Relaxed structures from a DFT study of these cases:
- the reaction [C5H7O2]* + Ru(EtCp)2 → EtCp* + [C5H7O2]Ru(EtCp)* (Ru(EtCp)2 = bis(ethylcyclopentadienyl)ruthenium) at a full inhibitor layer of acetylacetone (enol) (bound by Hacac + OH* → C5H7O2* + H2O; 3.6 per nm²) on amorphous Al2O3 with 7.2 OH per nm²
- the reaction O-H* + Ru(EtCp)2 → O-Ru(EtCp)* + EtCpH (Ru(EtCp)2 = bis(ethylcyclopentadienyl)ruthenium) at a full inhibitor layer of acetylacetone (enol) (bound by Hacac + OH* → C5H7O2* + H2O; 3.6 per nm²) on amorphous Al2O3 with 7.2 OH per nm²
- bis(ethylcyclopentadienyl)ruthenium adsorbed on a full inhibitor layer of acetylacetone (enol) (bound by Hacac + OH* → C5H7O2* + H2O; 3.6 per nm²) on amorphous Al2O3 with 7.2 OH per nm²
- the reaction [C5H7O2]* + Ru(EtCp)2 → EtCp* + [C5H7O2]Ru(EtCp)* (Ru(EtCp)2 = bis(ethylcyclopentadienyl)ruthenium) at a full inhibitor layer of acetylacetone (enol) (bound by Hacac + OH* → C5H7O2* + H2O; 3.6 per nm²), less one molecule per cell, on amorphous Al2O3 with 7.2 OH per nm²
- the reaction O-H* + Ru(EtCp)2 → O-Ru(EtCp)* + EtCpH (Ru(EtCp)2 = bis(ethylcyclopentadienyl)ruthenium) at a full inhibitor layer of acetylacetone (enol) (bound by Hacac + OH* → C5H7O2* + H2O; 3.6 per nm²), less one molecule per cell, on amorphous Al2O3 with 7.2 OH per nm²
- bis(ethylcyclopentadienyl)ruthenium adsorbed on a full inhibitor layer of acetylacetone (enol) (bound by Hacac + OH* → C5H7O2* + H2O; 3.6 per nm²), less one molecule per cell, on amorphous Al2O3 with 7.2 OH per nm²

They can include metastable forms and reference structures, such as a clean host or a free molecule. Learned potentials proposed many of the starting structures, and made any amorphous part.

A slab (Al36C29H50O64Ru), relaxed in r2SCAN+rVV10 with the first 52 atoms held:
180
Lattice="10.3634 0 0 -0.0736 10.699 0 0 0 32.5" pbc="T T F"
H 0.559 4.656 6
H 9.607 0.713 6.199
H 5.632 10.403 6.731
O 0.467 5.129 6.829
O 9.748 10.666 6.761
H 9.216 6.821 7.071
O 5.081 10.394 7.52
H 5.85 3.325 7.611
H 1.074 0.032 7.696
O 8.667 6.339 7.703
O 9.895 2.857 7.856
O 7.309 9.059 7.923
O 7.394 1.112 8.008
O 5.21 2.731 8.013
O 2.407 3.369 8.13
Al 9.449 4.684 8.081
Al 1.776 5.05 8.104
O 2.843 6.349 8.106
Al 8.641 10.293 8.097
O 1.708 0.529 8.281
Al 1.059 2.227 8.485
Al 5.694 1.061 8.626
O 7.882 4.029 8.639
O 9.609 8.793 8.656
Al 8.473 2.212 8.85
Al 5.698 9.097 8.78
Al 8.071 7.672 8.858
O 3.776 9.044 9.201
Al 3.864 3.176 9.336
O 0.419 4.942 9.326
O 9.387 0.712 9.424
Al 3.141 7.388 9.432
O 4.031 1.361 9.509
O 6.329 7.542 9.528
Al 2.936 10.63 9.5
O 5.972 10.427 9.972
Al 6.879 4.149 10.114
O 0.801 2.328 10.245
O 5.134 4.168 10.174
Al 10.305 8.272 10.16
O 1.593 7.613 10.329
O 9.011 7.104 10.36
O 7.605 2.534 10.503
O 2.728 4.054 10.619
Al 0.226 0.58 10.739
O 4.096 6.629 10.674
Al 0.954 4.024 10.781
O 1.936 10.629 10.955
O 7.274 5.504 11.122
Al 5.875 6.843 11.183
O 9.971 9.604 11.252
Al 4.009 4.947 11.604
Al 8.875 5.966 11.732
Al 5.973 10.127 11.682
O 10.03 4.599 11.928
Al 8.094 1.801 12.047
Al 1.933 7.256 12.063
O 9.803 1.297 12.216
O 6.398 8.395 12.223
O 7.217 0.387 12.481
O 2.456 5.648 12.525
O 4.441 10.483 12.547
O 5.216 5.966 12.622
O 0.18 7.425 12.633
O 4.569 3.49 12.7
Al 2.565 10.316 12.702
Al 9.961 9.135 12.876
O 2.688 8.495 13.031
O 7.689 3.065 13.192
O 2.328 1.312 13.37
O 8.614 5.919 13.625
O 0.772 10.171 13.613
Al 0.408 1.208 13.724
Al 3.512 2.536 13.738
Al 6.04 3.193 13.766
Al 9.661 4.345 13.788
Al 7.033 8.449 13.917
O 0.416 2.973 13.962
O 8.796 8.59 14.079
Al 2.306 5.332 14.244
Al 4.99 0.036 14.27
Al 5.172 6.068 14.322
Al 10.001 7.034 14.425
O 5.014 1.795 14.464
H 1.245 3.251 14.453
O 0.606 5.535 14.533
O 2.743 3.75 14.709
O 6.485 9.966 14.749
O 6.048 4.607 14.834
O 3.514 6.542 14.867
O 6.519 7.078 14.903
H 0.805 9.085 14.857
Al 2.855 8.274 14.963
O 3.63 9.862 15.022
O 9.427 0.993 15.076
O 0.991 8.153 15.142
Al 7.596 5.484 15.306
O 8.803 4.093 15.406
Al 7.858 0.249 15.464
O 7.344 1.871 16.016
Al 9.121 2.521 16.131
O 9.112 6.604 16.106
O 0.62 2.606 16.468
H 3.127 1.545 16.741
H 3.115 3.278 16.701
H 6.754 1.858 16.8
H 3.557 9.157 16.813
H 1.388 5.853 16.855
O 3.069 8.325 16.923
O 6.997 5.35 17.1
H 1 7.528 17.123
O 7.87 10.16 17.055
H 3.629 6.04 17.175
C 9.706 6.18 17.193
C 2.822 2.428 17.318
C 0.754 6.523 17.444
H 5.661 7.659 17.357
C 1.345 2.422 17.493
H 1.472 10.179 17.89
O 8.905 2.403 18.024
H 4.861 5.067 17.957
C 7.7 5.142 18.129
C 4.264 5.983 18.056
C 9.056 5.466 18.18
C 5.134 7.208 18.187
H 7.972 7.786 18.162
H 9.516 8.596 18.158
O 5.924 1.543 18.289
H 3.35 2.427 18.267
C 7.825 9.866 18.295
H 0.991 6.393 18.492
C 8.532 8.597 18.628
H 3.896 0.468 18.732
C 0.781 2.228 18.756
C 1.916 10.004 18.86
C 9.775 2.269 18.955
H 6.501 3.649 19.007
H 2.022 4.586 19.047
H 9.623 5.208 19.064
Ru 3.297 8.297 19.124
C 6.361 0.954 19.293
C 7.021 4.556 19.322
C 3.182 10.495 19.278
C 7.175 10.542 19.319
C 3.511 6.092 19.364
C 5.317 7.543 19.528
H 1.428 2.073 19.607
H 6.277 5.255 19.706
H 8.609 8.403 19.697
H 0.449 8.604 19.813
C 1.391 9.124 19.849
C 2.539 5.068 19.877
H 6.026 8.255 19.922
H 4.028 3.519 20.122
H 7.733 4.332 20.113
C 4.313 6.836 20.275
H 7.364 10.132 20.304
C 9.307 2.184 20.383
H 8.229 2.156 20.452
H 1.764 5.55 20.485
C 3.452 9.883 20.547
H 4.793 1.487 20.663
C 5.882 1.455 20.65
C 3.252 4.005 20.714
H 6.215 2.485 20.788
H 9.722 1.289 20.852
H 9.687 3.045 20.941
C 2.342 9.045 20.913
H 2.559 3.237 21.067
H 4.336 10.025 21.149
H 4.211 6.845 21.351
H 6.241 0.856 21.488
H 3.734 4.448 21.589
H 1.688 7.379 22.065
C 2.118 8.372 22.227
H 0.215 9.331 22.638
H 3.076 8.225 22.734
C 1.188 9.2 23.116
H 1.605 10.192 23.296
H 1.031 8.715 24.081

A slab (Al36C22H40O64Ru), relaxed in r2SCAN+rVV10 with the first 52 atoms held:
163
Lattice="10.3634 0 0 -0.0736 10.699 0 0 0 32.5" pbc="T T F"
H 0.559 4.656 6
H 9.607 0.713 6.199
H 5.632 10.403 6.731
O 0.467 5.129 6.829
O 9.748 10.666 6.761
H 9.216 6.821 7.071
O 5.081 10.394 7.52
H 5.85 3.325 7.611
H 1.074 0.032 7.696
O 8.667 6.339 7.703
O 9.895 2.857 7.856
O 7.309 9.059 7.923
O 7.394 1.112 8.008
O 5.21 2.731 8.013
O 2.407 3.369 8.13
Al 9.449 4.684 8.081
Al 1.776 5.05 8.104
O 2.843 6.349 8.106
Al 8.641 10.293 8.097
O 1.708 0.529 8.281
Al 1.059 2.227 8.485
Al 5.694 1.061 8.626
O 7.882 4.029 8.639
O 9.609 8.793 8.656
Al 8.473 2.212 8.85
Al 5.698 9.097 8.78
Al 8.071 7.672 8.858
O 3.776 9.044 9.201
Al 3.864 3.176 9.336
O 0.419 4.942 9.326
O 9.387 0.712 9.424
Al 3.141 7.388 9.432
O 4.031 1.361 9.509
O 6.329 7.542 9.528
Al 2.936 10.63 9.5
O 5.972 10.427 9.972
Al 6.879 4.149 10.114
O 0.801 2.328 10.245
O 5.134 4.168 10.174
Al 10.305 8.272 10.16
O 1.593 7.613 10.329
O 9.011 7.104 10.36
O 7.605 2.534 10.503
O 2.728 4.054 10.619
Al 0.226 0.58 10.739
O 4.096 6.629 10.674
Al 0.954 4.024 10.781
O 1.936 10.629 10.955
O 7.274 5.504 11.122
Al 5.875 6.843 11.183
O 9.971 9.604 11.252
Al 4.009 4.947 11.604
Al 8.878 5.956 11.73
Al 5.981 10.129 11.674
O 10.037 4.592 11.943
Al 8.101 1.8 12.052
Al 1.944 7.243 12.057
O 9.819 1.318 12.214
O 6.395 8.395 12.203
O 7.24 0.373 12.465
O 2.461 5.639 12.549
O 4.455 10.512 12.529
O 5.218 5.96 12.617
O 0.197 7.429 12.638
O 4.533 3.505 12.722
Al 2.584 10.342 12.702
Al 9.981 9.143 12.876
O 2.7 8.504 12.997
O 7.675 3.059 13.2
O 2.326 1.336 13.371
O 8.628 5.919 13.628
O 0.785 10.179 13.626
Al 0.407 1.223 13.732
Al 6.024 3.219 13.746
Al 3.505 2.547 13.792
Al 9.666 4.348 13.817
Al 7.038 8.45 13.888
O 0.415 2.981 14.039
O 8.804 8.602 14.065
Al 5.022 0.058 14.252
Al 2.318 5.323 14.278
Al 5.169 6.076 14.32
Al 10.012 7.032 14.412
O 5.037 1.814 14.471
H 1.255 3.255 14.519
O 0.612 5.534 14.554
O 6.49 9.953 14.725
O 2.738 3.742 14.799
O 6.046 4.614 14.832
O 3.518 6.56 14.864
O 6.526 7.082 14.852
Al 2.882 8.3 14.881
H 0.827 9.084 14.864
O 9.381 1.024 15.002
O 3.641 9.883 14.965
O 1.022 8.146 15.136
Al 7.575 5.517 15.302
O 8.765 4.099 15.438
Al 7.929 0.124 15.453
O 9.128 6.66 16.09
O 7.391 1.661 16.225
Al 9.066 2.51 16.151
O 0.551 2.344 16.555
H 1.241 7.041 16.793
H 3.78 9.049 16.849
H 2.785 1.006 16.871
H 3.149 2.713 16.903
O 3.102 8.357 16.856
O 8.109 9.835 16.898
H 6.873 1.557 17.041
H 0.06 8.989 17.023
H 1.109 5.317 17.088
O 6.898 5.564 17.067
C 9.635 6.338 17.248
C 0.758 6.298 17.424
C 2.672 1.912 17.479
C 1.223 2.234 17.628
O 8.825 2.784 18.024
C 10.198 9.497 17.958
C 8.749 9.874 18.013
H 0.445 10.404 18.007
C 7.488 5.614 18.175
C 8.843 5.963 18.314
H 3.179 1.78 18.434
H 1.011 6.387 18.501
O 6.19 0.516 18.574
Ru 2.506 7.936 18.705
H 0.114 8.873 18.812
C 0.626 2.39 18.887
C 9.627 2.657 19.009
H 5.655 5.512 19.222
C 8.188 10.229 19.224
H 9.321 5.821 19.273
C 6.968 0.1 19.447
H 6.668 4.089 19.368
C 6.683 5.183 19.36
H 4.176 10.043 19.532
H 5.115 7.516 19.666
H 1.228 2.282 19.779
H 3.631 5.035 19.858
C 3.638 9.183 19.909
C 4.132 7.837 19.98
H 8.814 10.085 20.098
H 7.085 5.544 20.307
H 8.021 2.456 20.401
C 9.039 2.84 20.378
C 2.278 9.158 20.393
H 1.609 10.007 20.428
C 3.079 6.985 20.501
H 8.994 3.908 20.613
C 3.154 5.509 20.721
H 2.138 5.105 20.768
C 1.959 7.825 20.794
C 6.541 0.198 20.905
H 5.783 0.973 21.019
H 9.64 2.35 21.143
H 1.006 7.487 21.179
H 6.028 9.944 21.213
H 7.383 0.395 21.569
C 3.921 5.151 21.996
H 4.94 5.54 21.955
H 3.978 4.068 22.124
H 3.437 5.576 22.876
